Relaxed structures: Cmcm InVO4(010) on I-42d CuInSe2(101)

2 cells of InVO4(010) on 2 of CuInSe2(101), with [100] along [010]; the film is strained by +0.6% and −2.0% in the plane and +1.4% along its normal. The learned potential PET-MAD placed the film on the substrate, for up to three pairs of terminations. DFT then relaxed up to 6 Å on each side of the interface, with the rest of the substrate held and the rest of the film rigid, and the same atoms of each slab alone.

The interface (20 Cu, 40 In, 80 O, 40 Se and 20 V atoms), relaxed in r2SCAN+rVV10:
200
Lattice="5.7861 0 0 0 12.9748 0 0 0 60.48" pbc="T T F"
Se 1.609 2.059 6.759
Se 4.502 8.546 6.759
Cu 0.001 0.68 7.533
Cu 2.894 7.167 7.533
Cu 0.295 3.376 8.127
Cu 3.188 9.863 8.127
Se 1.304 5.729 8.307
Se 4.197 12.217 8.307
In 2.775 1.387 8.951
In 5.669 7.874 8.951
Se 4.431 3.284 9.765
Se 1.538 9.772 9.765
In 2.871 5.309 10.355
In 5.764 11.796 10.355
Se 1.455 0.802 11.157
Se 4.348 7.289 11.157
Cu 0 2.654 11.649
Cu 2.893 9.141 11.649
Se 1.272 4.598 12.296
Se 4.165 11.085 12.296
Cu 2.893 0.055 12.944
Cu 0 6.542 12.944
Se 4.34 1.922 13.435
Se 1.446 8.409 13.435
In 2.893 3.944 14.238
In 0 10.431 14.238
Se 4.514 5.888 14.886
Se 1.621 12.376 14.886
In 0 1.345 15.533
In 2.893 7.833 15.533
Se 1.446 3.368 16.337
Se 4.34 9.855 16.337
Cu 0 5.234 16.828
Cu 2.893 11.721 16.828
Se 4.165 0.691 17.475
Se 1.272 7.178 17.475
Cu 2.893 2.635 18.122
Cu 0 9.123 18.122
Se 4.34 4.502 18.614
Se 1.446 10.989 18.614
In 0 0.037 19.417
In 2.893 6.524 19.417
Se 1.621 1.981 20.065
Se 4.514 8.469 20.065
In 0 3.926 20.712
In 2.893 10.413 20.712
Se 1.446 5.948 21.516
Se 4.34 12.435 21.516
Cu 2.893 1.327 22.007
Cu 0 7.814 22.007
Se 4.165 3.271 22.654
Se 1.272 9.759 22.654
Cu 2.893 5.216 23.301
Cu 0 11.703 23.301
Se 1.446 0.595 23.792
Se 4.34 7.082 23.792
In 0 2.617 24.596
In 2.893 9.104 24.596
Se 1.621 4.561 25.243
Se 4.514 11.049 25.243
In 2.893 0.018 25.891
In 0 6.506 25.891
Se 4.384 2.039 26.632
Se 1.398 8.532 26.692
Cu 3.073 3.996 27.039
Cu 5.722 10.412 27.247
Se 1.357 12.246 27.899
Se 4.21 5.879 27.95
Cu 0.213 1.317 28.256
Cu 2.706 7.721 28.556
Se 1.705 3.125 28.751
Se 4.064 9.716 28.901
In 0.223 4.984 29.696
Se 4.586 0.937 30.104
In 2.958 11.831 30.108
Se 1.497 7.05 30.538
In 5.426 8.79 30.84
In 3.096 2.842 31.139
Se 0.757 10.959 31.654
Se 0.644 3.293 32.03
O 3.786 4.93 32.044
O 4.091 7.693 32.152
O 3.548 11.812 32.279
O 3.461 1.508 32.854
V 3.781 6.294 33.012
V 3.633 12.955 33.463
O 2.249 6.315 33.972
O 5.212 6.229 34.097
In 0.839 4.589 34.263
In 0.807 11.072 34.295
O 5.206 12.786 34.288
O 2.166 12.739 34.446
In 0.787 1.393 34.645
In 0.832 7.789 34.627
O 2.23 9.389 34.611
O 5.199 9.379 34.591
O 2.198 2.986 34.774
O 5.167 2.987 34.784
V 3.712 9.373 35.603
V 3.689 2.957 35.717
O 0.819 4.948 36.417
O 0.777 11.328 36.479
O 3.687 1.566 36.626
O 3.691 4.339 36.634
O 3.705 8.018 36.561
O 3.706 10.709 36.572
O 0.785 1.069 36.736
O 0.81 7.6 36.713
V 0.802 6.152 37.545
V 0.797 12.598 37.544
O 2.28 6.09 38.529
O 5.106 6.091 38.529
O 2.28 12.577 38.529
O 5.106 12.578 38.529
In 3.692 1.224 38.715
In 3.693 4.469 38.719
In 3.692 7.712 38.715
In 3.693 10.957 38.719
O 2.28 2.847 38.904
O 5.106 2.847 38.905
O 2.28 9.334 38.904
O 5.106 9.334 38.905
V 0.8 2.846 39.887
V 0.8 9.334 39.887
O 3.694 0.922 40.833
O 3.691 4.767 40.838
O 3.694 7.41 40.833
O 3.691 11.255 40.838
O 0.799 1.525 40.878
O 0.801 4.164 40.882
O 0.799 8.013 40.878
O 0.801 10.652 40.882
V 3.693 6.09 41.827
V 3.693 12.577 41.827
O 2.213 6.091 42.81
O 5.173 6.09 42.81
O 2.213 12.578 42.81
O 5.173 12.577 42.81
In 0.799 1.224 42.996
In 0.8 4.469 43
In 0.799 7.712 42.996
In 0.8 10.957 43
O 2.213 2.847 43.186
O 5.173 2.847 43.186
O 2.213 9.334 43.186
O 5.173 9.334 43.186
V 3.693 2.846 44.169
V 3.693 9.334 44.169
O 0.801 0.922 45.115
O 0.798 4.767 45.119
O 0.801 7.41 45.115
O 0.798 11.255 45.119
O 3.692 1.525 45.16
O 3.694 4.164 45.164
O 3.692 8.013 45.16
O 3.694 10.652 45.164
V 0.8 6.09 46.108
V 0.8 12.577 46.108
O 2.28 6.09 47.092
O 5.106 6.091 47.091
O 2.28 12.577 47.092
O 5.106 12.578 47.091
In 3.692 1.224 47.278
In 3.693 4.469 47.282
In 3.692 7.712 47.278
In 3.693 10.957 47.282
O 2.28 2.847 47.467
O 5.106 2.847 47.468
O 2.28 9.334 47.467
O 5.106 9.334 47.468
V 0.8 2.848 48.42
V 0.8 9.335 48.42
O 0.801 1.469 49.334
O 0.8 4.227 49.334
O 0.801 7.957 49.334
O 0.8 10.714 49.334
O 3.69 0.933 49.445
O 3.691 4.764 49.447
O 3.69 7.42 49.445
O 3.691 11.251 49.447
V 3.688 6.092 50.433
V 3.688 12.579 50.433
In 0.795 1.263 51.447
In 0.793 4.435 51.447
O 2.161 6.091 51.394
O 5.215 6.092 51.395
In 0.795 7.75 51.447
In 0.793 10.922 51.447
O 2.161 12.578 51.394
O 5.215 12.58 51.395
O 5.246 2.849 51.76
O 2.126 2.85 51.772
O 2.126 9.338 51.772
O 5.246 9.336 51.76
V 3.69 2.841 52.801
V 3.69 9.329 52.801
O 3.692 1.498 53.684
O 3.695 4.162 53.718
O 3.692 7.985 53.684
O 3.695 10.65 53.718

The strained slab of Cmcm InVO4(010) alone (20 In, 80 O and 20 V atoms), relaxed in r2SCAN+rVV10:
120
Lattice="5.7861 0 0 0 12.9748 0 0 0 34.56" pbc="T T F"
O 3.675 4.693 6.586
O 3.942 11.374 6.593
O 3.601 7.371 6.668
O 4.695 0.937 7.151
V 3.713 6.005 7.512
V 3.864 12.527 7.676
O 2.045 12.582 8.27
O 5.324 6.022 8.466
In 0.523 1.085 8.647
O 2.215 5.957 8.629
In 0.906 7.57 8.825
O 2.088 2.703 8.864
In 0.81 4.412 8.876
O 2.28 9.249 8.867
O 5.315 9.206 8.919
In 0.923 10.878 8.933
O 5.134 2.865 9.009
O 5.075 12.149 8.951
V 3.585 2.778 9.877
V 3.788 9.217 9.864
O 0.79 0.794 10.794
O 3.732 7.879 10.835
O 3.651 1.435 10.85
O 3.55 4.105 10.871
O 0.821 7.409 10.939
O 3.736 10.525 10.871
O 0.758 4.648 10.978
O 0.897 11.046 11.037
V 0.802 12.494 11.843
V 0.795 6.039 11.868
O 2.276 6.04 12.818
O 5.102 6.041 12.818
O 2.276 12.528 12.818
O 5.102 12.528 12.818
In 3.689 1.175 13.004
In 3.69 4.42 13.008
In 3.689 7.662 13.004
In 3.69 10.907 13.008
O 2.276 2.797 13.193
O 5.102 2.797 13.194
O 2.276 9.285 13.193
O 5.102 9.284 13.194
V 0.796 2.797 14.176
V 0.796 9.284 14.176
O 3.691 0.873 15.122
O 3.688 4.718 15.127
O 3.691 7.36 15.122
O 3.688 11.205 15.127
O 0.796 1.476 15.167
O 0.797 4.115 15.171
O 0.796 7.963 15.167
O 0.797 10.602 15.171
V 3.689 6.04 16.116
V 3.689 12.528 16.116
O 2.209 6.041 17.099
O 5.169 6.04 17.099
O 2.209 12.528 17.099
O 5.169 12.528 17.099
In 0.796 1.175 17.285
In 0.797 4.42 17.289
In 0.796 7.662 17.285
In 0.797 10.907 17.289
O 2.209 2.797 17.475
O 5.169 2.797 17.475
O 2.209 9.284 17.475
O 5.169 9.285 17.475
V 3.689 2.797 18.458
V 3.689 9.284 18.458
O 0.798 0.873 19.403
O 3.689 1.476 19.449
O 0.795 4.718 19.408
O 0.798 7.36 19.403
O 3.689 7.963 19.449
O 0.795 11.205 19.408
O 3.69 4.115 19.452
O 3.69 10.602 19.452
V 0.796 6.04 20.397
V 0.796 12.528 20.397
O 2.276 6.04 21.38
O 5.102 6.041 21.38
O 2.276 12.528 21.38
O 5.102 12.528 21.38
In 3.689 1.175 21.566
In 3.69 4.42 21.571
In 3.689 7.662 21.566
In 3.69 10.907 21.571
O 2.276 2.797 21.756
O 5.102 2.797 21.757
O 2.276 9.285 21.756
O 5.102 9.284 21.757
V 0.797 2.798 22.709
V 0.797 9.286 22.709
O 0.797 1.419 23.623
O 0.796 4.177 23.623
O 0.797 7.907 23.623
O 0.796 10.664 23.623
O 3.686 0.883 23.734
O 3.687 4.714 23.735
O 3.686 7.37 23.734
O 3.687 11.201 23.735
V 3.685 6.042 24.722
V 3.685 12.53 24.722
In 0.792 1.213 25.736
In 0.789 4.385 25.736
O 2.157 6.041 25.682
O 5.211 6.043 25.684
In 0.792 7.701 25.736
In 0.789 10.873 25.736
O 2.157 12.528 25.682
O 5.211 12.53 25.684
O 5.243 2.799 26.049
O 5.243 9.286 26.049
O 2.123 2.801 26.06
O 2.123 9.288 26.06
V 3.687 2.792 27.09
V 3.687 9.279 27.09
O 3.688 1.448 27.973
O 3.692 4.113 28.006
O 3.688 7.936 27.973
O 3.692 10.6 28.006

The interface (20 Cu, 40 In, 80 O, 40 Se and 20 V atoms), relaxed in r2SCAN+rVV10:
200
Lattice="5.7861 0 0 0 12.9748 0 0 0 60.48" pbc="T T F"
Se 1.385 5.8 6.844
Se 4.278 12.288 6.844
Se 4.601 3.359 8.012
Se 1.708 9.846 8.012
In 3.33 1.174 8.22
In 0.437 7.661 8.22
In 2.916 5.156 8.786
In 0.023 11.643 8.786
Se 1.32 0.78 9.747
Se 4.214 7.267 9.747
Cu 5.642 2.715 10.069
Cu 2.749 9.202 10.069
Se 1.292 4.567 10.782
Se 4.185 11.055 10.782
Cu 2.911 0.029 11.411
Cu 0.018 6.517 11.411
Se 4.328 1.921 11.938
Se 1.435 8.408 11.938
In 2.893 3.944 12.733
In 0 10.431 12.733
Se 4.514 5.888 13.38
Se 1.621 12.376 13.38
In 0 1.345 14.027
In 2.893 7.833 14.027
Se 1.446 3.368 14.831
Se 4.34 9.855 14.831
Cu 0 5.234 15.322
Cu 2.893 11.721 15.322
Se 4.165 0.691 15.969
Se 1.272 7.178 15.969
Cu 2.893 2.635 16.617
Cu 0 9.123 16.617
Se 4.34 4.502 17.108
Se 1.446 10.989 17.108
In 0 0.037 17.912
In 2.893 6.524 17.912
Se 1.621 1.981 18.559
Se 4.514 8.469 18.559
In 0 3.926 19.206
In 2.893 10.413 19.206
Se 1.446 5.948 20.01
Se 4.34 12.435 20.01
Cu 2.893 1.327 20.501
Cu 0 7.814 20.501
Se 4.165 3.271 21.148
Se 1.272 9.759 21.148
Cu 2.893 5.216 21.796
Cu 0 11.703 21.796
Se 1.446 0.595 22.287
Se 4.34 7.082 22.287
In 0 2.617 23.09
In 2.893 9.104 23.09
Se 1.621 4.561 23.738
Se 4.514 11.049 23.738
In 2.893 0.018 24.385
In 0 6.506 24.385
Se 4.34 2.041 25.189
Se 1.446 8.528 25.189
Cu 2.893 3.907 25.68
Cu 0 10.395 25.68
Se 4.165 5.851 26.327
Se 1.272 12.339 26.327
Cu 2.888 7.761 26.917
Cu 0.128 1.442 26.956
Se 4.286 9.658 27.385
Se 1.612 3.155 27.709
In 2.991 11.77 28.175
In 5.771 5.075 28.272
Se 4.388 0.84 28.783
Se 1.644 7.115 28.835
In 0.157 9.151 29.284
Se 1.487 11.151 30.19
Cu 0.207 0.12 30.342
In 2.816 2.461 30.315
Se 4.177 4.923 30.38
Cu 3.26 7.187 30.577
Se 0.321 2.185 31.516
Cu 0.383 4.665 31.503
Se 4.927 8.581 31.577
Cu 2.911 9.776 31.595
O 3.121 1.114 32.054
O 1.953 5.2 32.361
O 2.16 7.928 32.394
O 3.039 11.415 32.667
V 2.918 12.934 33.242
V 2.37 6.543 33.276
O 4.024 6.523 34.033
O 1.326 0.067 34.097
In 5.738 1.776 34.134
In 5.443 8.254 34.212
O 4.361 0.136 34.285
O 1.021 6.634 34.44
O 4.149 3.359 34.48
O 1.185 9.864 34.5
O 1.18 3.488 34.617
In 5.445 5.018 34.583
O 4.202 9.943 34.64
In 5.689 11.524 34.634
V 2.697 3.435 35.534
V 2.661 9.93 35.526
O 5.62 1.486 36.354
O 5.481 8.008 36.4
O 2.679 2.087 36.491
O 2.742 4.791 36.489
O 2.647 8.589 36.489
O 2.615 11.286 36.48
O 5.522 5.287 36.663
O 5.578 11.757 36.698
V 5.561 0.264 37.46
V 5.548 6.747 37.462
O 1.249 0.3 38.435
O 4.075 0.301 38.435
O 1.249 6.788 38.435
O 4.075 6.788 38.435
In 2.662 1.922 38.621
In 2.663 5.167 38.625
In 2.662 8.409 38.621
In 2.663 11.654 38.625
O 1.249 3.544 38.811
O 4.075 3.544 38.811
O 1.249 10.032 38.811
O 4.075 10.032 38.811
V 5.555 3.544 39.794
V 5.555 10.031 39.794
O 2.664 1.62 40.739
O 2.661 5.465 40.744
O 2.664 8.107 40.739
O 2.661 11.952 40.744
O 5.555 2.223 40.785
O 5.556 4.862 40.788
O 5.555 8.71 40.785
O 5.556 11.349 40.788
V 2.662 0.3 41.733
V 2.662 6.787 41.733
O 1.182 0.301 42.716
O 4.142 0.3 42.716
O 1.182 6.788 42.716
O 4.142 6.788 42.716
In 5.555 1.922 42.902
In 5.556 5.167 42.907
In 5.555 8.409 42.902
In 5.556 11.654 42.907
O 1.182 3.544 43.093
O 4.142 3.544 43.092
O 1.182 10.032 43.093
O 4.142 10.032 43.092
V 2.662 3.544 44.075
V 2.662 10.031 44.075
O 5.557 1.62 45.021
O 5.554 5.465 45.025
O 5.557 8.107 45.021
O 5.554 11.952 45.025
O 2.662 2.223 45.066
O 2.663 4.862 45.07
O 2.662 8.71 45.066
O 2.663 11.349 45.07
V 5.555 0.3 46.014
V 5.555 6.787 46.014
O 1.249 0.3 46.998
O 4.075 0.301 46.998
O 1.249 6.788 46.998
O 4.075 6.788 46.998
In 2.662 1.922 47.184
In 2.663 5.167 47.188
In 2.662 8.409 47.184
In 2.663 11.654 47.188
O 1.249 3.544 47.374
O 4.075 3.544 47.374
O 1.249 10.032 47.374
O 4.075 10.032 47.374
V 5.556 3.545 48.327
V 5.556 10.033 48.327
O 5.556 2.167 49.24
O 5.556 4.924 49.24
O 5.556 8.654 49.24
O 5.556 11.411 49.24
O 2.659 1.63 49.352
O 2.66 5.461 49.353
O 2.659 8.118 49.352
O 2.66 11.948 49.353
V 2.658 0.302 50.34
V 2.658 6.79 50.34
O 1.13 0.301 51.3
O 4.184 0.302 51.302
O 1.13 6.788 51.3
O 4.184 6.79 51.302
In 5.551 1.961 51.354
In 5.548 5.133 51.353
In 5.551 8.448 51.354
In 5.548 11.62 51.353
O 1.096 3.548 51.678
O 4.216 3.546 51.666
O 1.096 10.035 51.678
O 4.216 10.034 51.666
V 2.66 3.539 52.707
V 2.66 10.026 52.707
O 2.661 2.195 53.591
O 2.664 4.86 53.624
O 2.661 8.683 53.591
O 2.664 11.347 53.624
